Relaxed structures from a DFT study of SiF3CH3 adsorbed on Si-terminated C54-TiSi2(111)

They can include metastable forms and reference structures, such as a clean host or a free molecule. Learned potentials proposed many of the starting structures, and made any amorphous part.

A slab (CF3H3Si49Ti24), relaxed in rev-vdW-DF2 with the first 30 atoms held:
80
Lattice="11.8869 0 0 -3.2621 11.4608 0 0 0 25" pbc="T T F"
Si 0.07 2.651 6
Si 6.014 2.651 6
Si 2.945 6.471 6
Si 8.889 6.471 6
Si -0.123 10.292 6
Si 5.82 10.292 6
Si 3.042 1.896 6.934
Si 8.986 1.896 6.934
Si -0.026 5.716 6.934
Si 5.917 5.716 6.934
Si 2.849 9.536 6.934
Si 8.792 9.536 6.934
Ti 5.072 0.384 7.256
Ti 11.016 0.384 7.256
Ti 2.004 4.204 7.256
Ti 7.947 4.204 7.256
Ti -1.065 8.024 7.256
Ti 4.879 8.024 7.256
Ti -0.968 3.448 8.19
Ti 4.975 3.448 8.19
Ti 1.907 7.269 8.19
Ti 7.85 7.269 8.19
Ti -1.162 11.089 8.19
Ti 4.782 11.089 8.19
Si 1.062 1.936 8.512
Si 7.005 1.936 8.512
Si 3.937 5.757 8.512
Si 9.88 5.757 8.512
Si 0.868 9.577 8.512
Si 6.812 9.577 8.512
Si 3.998 1.211 9.459
Si 9.941 1.212 9.457
Si 0.929 5.032 9.458
Si 6.872 5.033 9.459
Si -2.139 8.851 9.458
Si 3.804 8.851 9.458
Si 2.92 3.453 9.736
Si 8.862 3.453 9.733
Si -0.148 7.274 9.735
Si 5.796 7.274 9.737
Si 2.727 11.092 9.735
Si 8.669 11.093 9.735
Si -0.048 2.704 10.539
Si 5.894 2.703 10.533
Si 2.826 6.523 10.539
Si 8.768 6.524 10.536
Si -0.242 10.343 10.539
Si 5.7 10.344 10.54
Ti 1.992 1.183 11.127
Ti 7.934 1.184 11.125
Ti -1.076 5.006 11.129
Ti 4.868 5.004 11.131
Ti 1.799 8.825 11.128
Ti 7.742 8.825 11.127
Ti 4.925 0.449 11.899
Ti 10.869 0.45 11.899
Ti 1.853 4.271 11.9
Ti 7.8 4.272 11.901
Ti -1.211 8.093 11.899
Ti 4.731 8.091 11.9
Si 9.755 2.754 12.239
Si 3.8 2.751 12.263
Si 0.738 6.573 12.265
Si 6.682 6.573 12.268
Si -2.33 10.392 12.264
Si 3.616 10.393 12.264
Si 0.198 2.607 12.9
Si 6.131 2.612 12.889
Si 3.073 6.427 12.898
Si 9.016 6.433 12.895
Si 0.005 10.25 12.899
Si 5.954 10.244 12.9
H 8.668 1.401 14.948
F 7.927 4.353 15.651
F 10.426 3.817 15.794
C 8.631 1.618 16.026
Si 8.992 3.388 16.343
H 7.63 1.355 16.398
H 9.368 0.978 16.532
F 8.975 3.726 17.898

A slab (CF3H3Si49Ti24), relaxed in rev-vdW-DF2 with the first 30 atoms held:
80
Lattice="11.8869 0 0 -3.2621 11.4608 0 0 0 25" pbc="T T F"
Si 0.07 2.651 6
Si 6.014 2.651 6
Si 2.945 6.471 6
Si 8.889 6.471 6
Si -0.123 10.292 6
Si 5.82 10.292 6
Si 3.042 1.896 6.934
Si 8.986 1.896 6.934
Si -0.026 5.716 6.934
Si 5.917 5.716 6.934
Si 2.849 9.536 6.934
Si 8.792 9.536 6.934
Ti 5.072 0.384 7.256
Ti 11.016 0.384 7.256
Ti 2.004 4.204 7.256
Ti 7.947 4.204 7.256
Ti -1.065 8.024 7.256
Ti 4.879 8.024 7.256
Ti -0.968 3.448 8.19
Ti 4.975 3.448 8.19
Ti 1.907 7.269 8.19
Ti 7.85 7.269 8.19
Ti -1.162 11.089 8.19
Ti 4.782 11.089 8.19
Si 1.062 1.936 8.512
Si 7.005 1.936 8.512
Si 3.937 5.757 8.512
Si 9.88 5.757 8.512
Si 0.868 9.577 8.512
Si 6.812 9.577 8.512
Si 3.997 1.212 9.459
Si 9.941 1.212 9.458
Si 0.929 5.031 9.458
Si 6.873 5.031 9.458
Si -2.139 8.852 9.459
Si 3.803 8.852 9.457
Si 2.921 3.453 9.737
Si 8.864 3.453 9.735
Si -0.148 7.272 9.735
Si 5.794 7.272 9.735
Si 2.725 11.094 9.733
Si 8.67 11.094 9.736
Si -0.049 2.703 10.539
Si 5.894 2.703 10.536
Si 2.825 6.523 10.54
Si 8.77 6.523 10.539
Si -0.243 10.343 10.533
Si 5.702 10.344 10.538
Ti 1.993 1.184 11.132
Ti 7.936 1.185 11.13
Ti -1.075 5.005 11.128
Ti 4.867 5.005 11.127
Ti 1.797 8.825 11.125
Ti 7.741 8.824 11.127
Ti 4.925 0.451 11.902
Ti 10.865 0.45 11.9
Ti 1.856 4.27 11.9
Ti 7.801 4.272 11.899
Ti -1.212 8.089 11.899
Ti 4.732 8.09 11.899
Si 3.618 10.394 12.242
Si 3.807 2.753 12.268
Si 9.75 2.753 12.264
Si 0.741 6.573 12.264
Si 6.681 6.572 12.264
Si -2.338 10.391 12.262
Si 0.198 2.607 12.898
Si 6.141 2.614 12.895
Si 3.08 6.422 12.899
Si 9.017 6.43 12.899
Si 5.948 10.248 12.9
Si -0.007 10.254 12.888
H 2.467 8.973 14.936
F 5.112 0.497 15.64
F 4.313 11.29 15.84
C 2.403 9.187 16.013
H 1.378 8.974 16.348
Si 2.845 10.934 16.352
H 3.089 8.508 16.541
F 2.806 11.266 17.907

A slab (CF3H3Si49Ti24), relaxed in rev-vdW-DF2 with the first 30 atoms held:
80
Lattice="11.8869 0 0 -3.2621 11.4608 0 0 0 25" pbc="T T F"
Si 0.07 2.651 6
Si 6.014 2.651 6
Si 2.945 6.471 6
Si 8.889 6.471 6
Si -0.123 10.292 6
Si 5.82 10.292 6
Si 3.042 1.896 6.934
Si 8.986 1.896 6.934
Si -0.026 5.716 6.934
Si 5.917 5.716 6.934
Si 2.849 9.536 6.934
Si 8.792 9.536 6.934
Ti 5.072 0.384 7.256
Ti 11.016 0.384 7.256
Ti 2.004 4.204 7.256
Ti 7.947 4.204 7.256
Ti -1.065 8.024 7.256
Ti 4.879 8.024 7.256
Ti -0.968 3.448 8.19
Ti 4.975 3.448 8.19
Ti 1.907 7.269 8.19
Ti 7.85 7.269 8.19
Ti -1.162 11.089 8.19
Ti 4.782 11.089 8.19
Si 1.062 1.936 8.512
Si 7.005 1.936 8.512
Si 3.937 5.757 8.512
Si 9.88 5.757 8.512
Si 0.868 9.577 8.512
Si 6.812 9.577 8.512
Si 3.997 1.211 9.459
Si 9.94 1.212 9.457
Si 0.929 5.032 9.458
Si 6.872 5.032 9.459
Si -2.139 8.851 9.458
Si 3.804 8.851 9.458
Si 2.92 3.453 9.736
Si 8.863 3.453 9.734
Si -0.148 7.274 9.735
Si 5.796 7.274 9.737
Si 2.727 11.092 9.735
Si 8.669 11.093 9.735
Si -0.048 2.704 10.538
Si 5.894 2.703 10.533
Si 2.826 6.523 10.539
Si 8.769 6.524 10.536
Si -0.242 10.343 10.539
Si 5.7 10.344 10.54
Ti 1.991 1.183 11.127
Ti 7.934 1.184 11.125
Ti -1.076 5.006 11.129
Ti 4.868 5.004 11.131
Ti 1.799 8.825 11.128
Ti 7.742 8.825 11.127
Ti 4.925 0.449 11.899
Ti 10.869 0.45 11.899
Ti 1.852 4.271 11.9
Ti 7.8 4.272 11.901
Ti -1.211 8.093 11.899
Ti 4.731 8.09 11.9
Si 9.754 2.753 12.243
Si 3.798 2.75 12.263
Si 0.738 6.573 12.264
Si 6.682 6.573 12.268
Si -2.331 10.392 12.264
Si 3.616 10.393 12.264
Si 0.197 2.608 12.9
Si 6.13 2.613 12.888
Si 3.072 6.427 12.898
Si 9.016 6.434 12.895
Si 0.005 10.25 12.899
Si 5.954 10.243 12.899
H 8.567 1.332 14.943
F 7.995 4.332 15.642
F 10.445 3.619 15.848
C 8.495 1.551 16.019
H 7.462 1.363 16.343
Si 8.97 3.291 16.356
H 9.159 0.86 16.557
F 8.934 3.624 17.912

A slab (CF3H3Si49Ti24), relaxed in rev-vdW-DF2 with the first 30 atoms held:
80
Lattice="11.8869 0 0 -3.2621 11.4608 0 0 0 25" pbc="T T F"
Si 0.07 2.651 6
Si 6.014 2.651 6
Si 2.945 6.471 6
Si 8.889 6.471 6
Si -0.123 10.292 6
Si 5.82 10.292 6
Si 3.042 1.896 6.934
Si 8.986 1.896 6.934
Si -0.026 5.716 6.934
Si 5.917 5.716 6.934
Si 2.849 9.536 6.934
Si 8.792 9.536 6.934
Ti 5.072 0.384 7.256
Ti 11.016 0.384 7.256
Ti 2.004 4.204 7.256
Ti 7.947 4.204 7.256
Ti -1.065 8.024 7.256
Ti 4.879 8.024 7.256
Ti -0.968 3.448 8.19
Ti 4.975 3.448 8.19
Ti 1.907 7.269 8.19
Ti 7.85 7.269 8.19
Ti -1.162 11.089 8.19
Ti 4.782 11.089 8.19
Si 1.062 1.936 8.512
Si 7.005 1.936 8.512
Si 3.937 5.757 8.512
Si 9.88 5.757 8.512
Si 0.868 9.577 8.512
Si 6.812 9.577 8.512
Si 3.997 1.212 9.457
Si 9.941 1.211 9.459
Si 0.928 5.032 9.459
Si 6.872 5.032 9.458
Si -2.14 8.851 9.458
Si 3.804 8.851 9.458
Si 2.919 3.453 9.733
Si 8.863 3.453 9.736
Si -0.148 7.274 9.737
Si 5.796 7.274 9.735
Si 2.726 11.093 9.735
Si 8.67 11.092 9.735
Si -0.049 2.703 10.533
Si 5.895 2.703 10.538
Si 2.825 6.523 10.536
Si 8.77 6.523 10.539
Si -0.243 10.343 10.54
Si 5.701 10.343 10.539
Ti 1.991 1.184 11.125
Ti 7.935 1.183 11.127
Ti -1.075 5.004 11.131
Ti 4.867 5.006 11.129
Ti 1.799 8.825 11.127
Ti 7.743 8.825 11.128
Ti 4.925 0.449 11.899
Ti 10.869 0.449 11.899
Ti 1.856 4.271 11.902
Ti 7.796 4.271 11.9
Ti -1.212 8.09 11.9
Ti 4.733 8.092 11.899
Si 3.811 2.753 12.242
Si 9.742 2.75 12.263
Si 0.739 6.573 12.268
Si 6.681 6.573 12.264
Si -2.327 10.393 12.264
Si 3.613 10.392 12.264
Si 0.187 2.612 12.888
Si 6.141 2.608 12.9
Si 3.072 6.433 12.895
Si 9.016 6.427 12.898
Si 0.011 10.243 12.899
Si 5.949 10.249 12.899
H 2.666 1.335 14.94
F 2.051 4.326 15.639
F 4.512 3.649 15.843
C 2.594 1.553 16.017
H 1.565 1.347 16.344
Si 3.042 3.299 16.353
H 3.271 0.872 16.552
F 3.002 3.633 17.908

A slab (CF3H3Si49Ti24), relaxed in rev-vdW-DF2 with the first 30 atoms held:
80
Lattice="11.8869 0 0 -3.2621 11.4608 0 0 0 25" pbc="T T F"
Si 0.07 2.651 6
Si 6.014 2.651 6
Si 2.945 6.471 6
Si 8.889 6.471 6
Si -0.123 10.292 6
Si 5.82 10.292 6
Si 3.042 1.896 6.934
Si 8.986 1.896 6.934
Si -0.026 5.716 6.934
Si 5.917 5.716 6.934
Si 2.849 9.536 6.934
Si 8.792 9.536 6.934
Ti 5.072 0.384 7.256
Ti 11.016 0.384 7.256
Ti 2.004 4.204 7.256
Ti 7.947 4.204 7.256
Ti -1.065 8.024 7.256
Ti 4.879 8.024 7.256
Ti -0.968 3.448 8.19
Ti 4.975 3.448 8.19
Ti 1.907 7.269 8.19
Ti 7.85 7.269 8.19
Ti -1.162 11.089 8.19
Ti 4.782 11.089 8.19
Si 1.062 1.936 8.512
Si 7.005 1.936 8.512
Si 3.937 5.757 8.512
Si 9.88 5.757 8.512
Si 0.868 9.577 8.512
Si 6.812 9.577 8.512
Si 3.997 1.211 9.458
Si 9.941 1.211 9.459
Si 0.929 5.031 9.46
Si 6.872 5.032 9.457
Si -2.14 8.851 9.458
Si 3.804 8.852 9.459
Si 2.92 3.453 9.736
Si 8.863 3.453 9.735
Si -0.149 7.273 9.735
Si 5.795 7.273 9.735
Si 2.726 11.093 9.734
Si 8.67 11.093 9.736
Si -0.049 2.703 10.539
Si 5.893 2.705 10.534
Si 2.826 6.523 10.538
Si 8.767 6.523 10.537
Si -0.243 10.343 10.538
Si 5.701 10.343 10.539
Ti 1.993 1.185 11.129
Ti 7.935 1.184 11.128
Ti -1.078 5.005 11.131
Ti 4.867 5.005 11.124
Ti 1.798 8.824 11.129
Ti 7.742 8.825 11.127
Ti 4.924 0.448 11.898
Ti 10.868 0.45 11.9
Ti 1.859 4.27 11.901
Ti 7.798 4.269 11.899
Ti -1.212 8.091 11.899
Ti 4.732 8.091 11.899
Si 3.81 2.752 12.267
Si 9.752 2.751 12.26
Si 0.736 6.571 12.262
Si 6.683 6.573 12.261
Si -2.33 10.393 12.262
Si 3.614 10.392 12.26
Si 0.198 2.611 12.899
Si 6.15 2.589 12.89
Si 3.069 6.435 12.896
Si 9.016 6.429 12.895
Si 0.004 10.247 12.898
Si 5.948 10.248 12.899
H 5.298 5.087 14.94
F 8.261 4.504 15.711
C 5.522 5.228 16.008
H 5.761 6.288 16.172
F 6.619 2.616 16.252
Si 6.925 4.159 16.511
H 4.621 4.981 16.587
F 7.265 4.31 18.058
